Relaxed surfaces of Ti3Cu3O (Fd-3m)

Miller indices refer to the conventional cell with roughly a = 11.2 Å. A slab's termination, or an adsorbate's site, needn't be the most stable one. Unless it was free, the lattice is the bulk crystal's, which may come from another functional.

A (331) slab (60 Cu, 20 O and 60 Ti atoms, net moment 31.5 μB), relaxed in r2SCAN with the first 50 atoms held:
140
Lattice="7.896 0 0 3.948 17.2089 0 0 0 27.5538" pbc="T T F"
Cu 3.296 4.072 11.616
Cu 8.548 4.072 11.616
Ti 5.922 4.287 11.565
Ti 3.443 10.753 11.55
Ti 8.401 10.753 11.55
Ti 1.974 1.569 12.206
Cu 5.922 7.092 12.262
Cu 9.87 12.826 12.25
O 3.948 0.906 12.362
O 7.896 0.906 12.362
Cu 5.922 9.51 12.362
O 9.87 9.51 12.362
Ti 5.922 0.242 12.518
Cu 1.974 6.195 12.474
Cu 5.922 11.928 12.462
Cu 8.548 14.949 13.108
Cu 11.192 14.949 13.108
Ti 3.443 8.267 13.174
Ti 8.401 8.267 13.174
Ti 5.922 14.734 13.159
Ti 4.453 2.601 13.472
Ti 7.391 2.601 13.472
Cu 1.974 4.076 13.643
O 5.922 4.076 13.643
Cu 3.948 12.68 13.643
Cu 7.896 12.68 13.643
Ti 4.453 5.55 13.814
Ti 7.391 5.55 13.814
Ti 9.87 10.627 14.127
Ti 4.453 17.093 14.112
Ti 7.391 17.093 14.112
Cu 4.6 10.412 14.178
Cu 7.244 10.412 14.178
Cu 1.974 1.957 14.812
Ti 5.922 7.909 14.767
Cu 9.87 13.432 14.824
O 3.948 7.246 14.924
O 7.896 7.246 14.924
O 5.922 15.85 14.924
Cu 9.87 15.85 14.924
Cu 5.922 1.059 15.024
Cu 5.922 12.535 15.035
Ti 1.974 6.582 15.08
Ti 5.922 3.865 15.721
Cu 3.296 4.08 15.67
Cu 8.548 4.08 15.67
Ti 4.453 14.608 15.735
Ti 7.391 14.608 15.735
Ti 3.443 8.942 16.034
Ti 8.401 8.942 16.034
Cu 5.922 10.746 7.438
Cu 0.667 2.191 8.106
Cu 3.281 2.191 8.106
Ti 5.922 1.89 8.21
Ti 4.51 12.829 8.167
Ti 7.334 12.829 8.167
O 9.87 8.634 8.38
Cu 5.922 8.651 8.476
Ti 3.563 7.227 8.581
Ti 8.281 7.227 8.581
Cu 3.958 17.148 8.619
Cu 7.886 17.148 8.619
Ti 3.389 10.124 8.72
Ti 8.455 10.124 8.72
Cu 8.616 14.9 9.041
Cu 11.124 14.9 9.041
Ti 5.922 15.215 9.021
Ti 4.282 4.426 9.14
Ti 7.562 4.426 9.14
Cu 5.922 6.481 9.599
Cu 1.974 0.741 9.686
Ti 9.87 12.452 9.669
Cu 1.974 3.159 9.844
O 5.922 3.24 9.763
Cu 1.974 5.591 9.833
O 3.948 11.774 9.824
O 7.896 11.774 9.824
Cu 9.87 17.014 9.91
Ti 5.922 11.063 9.967
Cu 4.614 8.627 10.544
Cu 7.23 8.627 10.544
Ti 4.458 1.926 10.572
Ti 7.386 1.926 10.572
Ti 1.974 8.328 10.573
Ti 4.447 13.464 10.926
Ti 7.397 13.464 10.926
Cu 3.966 6.34 11.1
Cu 7.878 6.34 11.1
O 5.922 14.933 11.077
Cu 9.87 14.931 11.102
Ti 4.454 16.403 11.265
Ti 7.39 16.403 11.265
Cu 3.955 1.808 16.172
Cu 7.889 1.808 16.172
Cu 5.922 10.426 16.185
O 9.87 10.407 16.248
Ti 3.439 11.889 16.399
Ti 8.405 11.889 16.399
Ti 4.46 6.21 16.668
Ti 7.384 6.21 16.668
Ti 5.922 16.994 16.655
Cu 8.58 16.757 16.781
Cu 11.16 16.757 16.781
Cu 1.974 2.569 17.333
Cu 5.922 8.311 17.337
Ti 9.87 14.293 17.358
Cu 1.974 4.97 17.468
O 5.922 4.962 17.474
O 3.94 13.607 17.5
O 7.904 13.607 17.5
Cu 5.922 1.694 17.562
Cu 1.974 7.387 17.59
Ti 5.922 12.97 17.68
Cu 4.596 10.386 18.194
Cu 7.248 10.386 18.194
Ti 4.413 3.789 18.311
Ti 7.431 3.789 18.311
Ti 9.87 10.187 18.343
Ti 4.485 15.338 18.564
Ti 7.359 15.338 18.564
Cu 3.93 8.112 18.688
Cu 7.914 8.112 18.688
Ti 0.504 1.05 18.778
Ti 3.444 1.05 18.778
O 5.922 16.81 18.813
Cu 9.87 16.93 18.954
Ti 5.922 6.196 19.139
Ti 3.396 12.56 19.185
Ti 8.448 12.56 19.185
Cu 3.234 5.878 19.272
Cu 8.61 5.878 19.272
Cu 5.922 8.975 19.748
Ti 1.974 3.312 19.791
O 9.87 11.46 19.83
Cu 9.87 14.756 19.803
Cu 5.922 11.433 19.867
Ti 5.922 2.24 20.005
O 3.908 2.58 19.965
O 7.936 2.58 19.965
Cu 5.922 13.741 20.078

A (331) slab (60 Cu, 20 O and 60 Ti atoms, net moment 32.2 μB), relaxed in r2SCAN with the first 55 atoms held:
140
Lattice="7.896 0 0 3.948 17.2089 0 0 0 27.2109" pbc="T T F"
Cu 5.922 7.092 11.264
Cu 9.87 12.826 11.252
O 3.948 0.906 11.364
O 7.896 0.906 11.364
Cu 5.922 9.51 11.364
O 9.87 9.51 11.364
Ti 5.922 0.242 11.52
Cu 1.974 6.195 11.476
Cu 5.922 11.928 11.464
Cu 8.548 14.949 12.11
Cu 11.192 14.949 12.11
Ti 3.443 8.267 12.176
Ti 8.401 8.267 12.176
Ti 5.922 14.734 12.161
Ti 4.453 2.601 12.474
Ti 7.391 2.601 12.474
Cu 1.974 4.076 12.645
O 5.922 4.076 12.645
Cu 3.948 12.68 12.645
Cu 7.896 12.68 12.645
Ti 4.453 5.55 12.816
Ti 7.391 5.55 12.816
Ti 9.87 10.627 13.129
Ti 4.453 17.093 13.114
Ti 7.391 17.093 13.114
Cu 4.6 10.412 13.179
Cu 7.244 10.412 13.179
Cu 1.974 1.957 13.814
Ti 5.922 7.909 13.769
Cu 9.87 13.432 13.826
O 3.948 7.246 13.926
O 7.896 7.246 13.926
O 5.922 15.85 13.926
Cu 9.87 15.85 13.926
Cu 5.922 1.059 14.026
Cu 5.922 12.535 14.037
Ti 1.974 6.582 14.082
Ti 5.922 3.865 14.723
Cu 3.296 4.08 14.672
Cu 8.548 4.08 14.672
Ti 4.453 14.608 14.737
Ti 7.391 14.608 14.737
Ti 3.443 8.942 15.035
Ti 8.401 8.942 15.035
Cu 3.948 1.811 15.207
Cu 7.896 1.811 15.207
Cu 5.922 10.416 15.207
O 9.87 10.416 15.207
Ti 3.443 11.89 15.378
Ti 8.401 11.89 15.378
Ti 4.453 6.224 15.676
Ti 7.391 6.224 15.676
Cu 8.548 16.752 15.741
Cu 11.192 16.752 15.741
Ti 5.922 16.967 15.691
O 9.87 8.615 7.421
Cu 5.922 8.895 7.516
Ti 3.566 7.236 7.591
Ti 8.278 7.236 7.591
Cu 4.012 17.174 7.738
Cu 7.832 17.174 7.738
Ti 3.369 10.074 7.873
Ti 8.475 10.074 7.873
Cu 8.602 14.94 8.083
Cu 11.138 14.94 8.083
Ti 5.922 15.152 8.075
Ti 4.323 4.494 8.245
Ti 7.521 4.494 8.245
Cu 5.922 6.572 8.6
Cu 1.974 0.811 8.746
O 5.922 3.219 8.711
Ti 9.87 12.466 8.67
Cu 1.974 3.135 8.78
Cu 1.974 5.575 8.846
O 3.942 11.759 8.777
O 7.902 11.759 8.777
Cu 9.87 17.002 8.931
Ti 5.922 11.154 8.996
Ti 4.511 1.94 9.602
Ti 7.333 1.94 9.602
Ti 1.974 8.278 9.635
Cu 4.622 8.626 9.566
Cu 7.222 8.626 9.566
Ti 4.452 13.438 9.855
Ti 7.392 13.438 9.855
Cu 3.958 6.348 10.121
Cu 7.886 6.348 10.121
O 5.922 14.918 10.124
Cu 9.87 14.909 10.104
Ti 4.472 16.419 10.242
Ti 7.372 16.419 10.242
Ti 5.922 4.358 10.539
Cu 3.282 4.062 10.627
Cu 8.562 4.062 10.627
Ti 3.443 10.762 10.589
Ti 8.401 10.762 10.589
Ti 1.974 1.589 11.198
Ti 9.87 14.266 16.344
Cu 1.974 2.546 16.384
Cu 5.922 8.315 16.354
Cu 1.974 4.957 16.502
O 5.922 4.977 16.481
O 3.943 13.583 16.498
O 7.901 13.583 16.498
Cu 5.922 1.707 16.578
Cu 1.974 7.387 16.563
Ti 5.922 12.944 16.695
Cu 4.616 10.43 17.223
Cu 7.228 10.43 17.223
Ti 4.434 3.769 17.328
Ti 7.41 3.769 17.328
Ti 9.87 10.152 17.313
Ti 4.463 15.282 17.613
Ti 7.381 15.282 17.613
Cu 3.96 8.119 17.738
Cu 7.884 8.119 17.738
O 5.922 16.769 17.694
Cu 9.87 16.832 17.753
Ti 0.479 1.009 17.97
Ti 3.469 1.009 17.97
Ti 5.922 6.222 18.134
Ti 3.393 12.534 18.229
Ti 8.451 12.534 18.229
Cu 3.234 5.898 18.311
Cu 8.61 5.898 18.311
Ti 1.974 3.278 18.848
Cu 5.922 8.979 18.865
Cu 9.87 14.687 18.878
O 3.952 2.694 18.951
O 7.892 2.694 18.951
Ti 5.922 2.151 19.126
Cu 1.974 7.947 19.09
Cu 5.922 11.43 19.067
O 9.87 11.323 19.156
Cu 5.922 13.804 19.166
Ti 3.525 10.014 19.56
Ti 8.319 10.014 19.56
Ti 5.922 16.465 19.686
Cu 8.555 16.621 19.705
Cu 11.185 16.621 19.705

A (100) slab (24 Cu, 8 O and 24 Ti atoms, net moment 3.5 μB), relaxed in r2SCAN with the first 23 atoms held:
56
Lattice="7.896 0 0 0 7.896 0 0 0 25.1526" pbc="T T F"
Cu 4.6 3.948 10.362
Cu 7.244 3.948 10.362
O 1.974 1.974 10.823
Cu 5.922 1.974 10.823
O 1.974 5.922 10.823
Cu 5.922 5.922 10.823
Cu 4.6 0 11.285
Cu 7.244 0 11.285
Ti 1.974 0 11.505
Ti 0.505 2.479 12.219
Ti 3.443 2.479 12.219
Ti 0.505 5.417 12.219
Ti 3.443 5.417 12.219
Ti 5.922 3.948 12.933
Cu 5.922 1.322 13.154
Cu 5.922 6.574 13.154
Cu 0 0 13.615
Cu 3.948 0 13.615
O 0 3.948 13.615
O 3.948 3.948 13.615
Cu 1.974 1.322 14.076
Cu 1.974 6.574 14.076
Ti 1.974 3.948 14.297
Cu 1.974 2.696 7.644
Cu 1.974 5.2 7.644
Ti 1.974 0 7.667
Cu 0.03 3.948 8.091
Cu 3.918 3.948 8.091
O 0.055 0 8.171
O 3.893 0 8.171
Cu 5.922 2.69 8.548
Cu 5.922 5.206 8.548
Ti 5.922 0 8.718
Ti 0.451 1.51 9.434
Ti 3.497 1.51 9.434
Ti 0.451 6.386 9.434
Ti 3.497 6.386 9.434
Ti 1.974 3.948 10.146
Ti 4.408 2.439 14.993
Ti 7.436 2.439 14.993
Ti 4.408 5.457 14.993
Ti 7.436 5.457 14.993
Ti 5.922 0 15.653
Cu 0.708 0 15.956
Cu 3.24 0 15.956
O 5.922 1.936 16.32
O 5.922 5.96 16.32
Cu 1.974 2.024 16.423
Cu 1.974 5.872 16.423
Ti 5.922 3.948 16.833
Cu 0.638 3.948 16.942
Cu 3.31 3.948 16.942
Ti 4.456 1.49 17.664
Ti 7.388 1.49 17.664
Ti 4.456 6.406 17.664
Ti 7.388 6.406 17.664
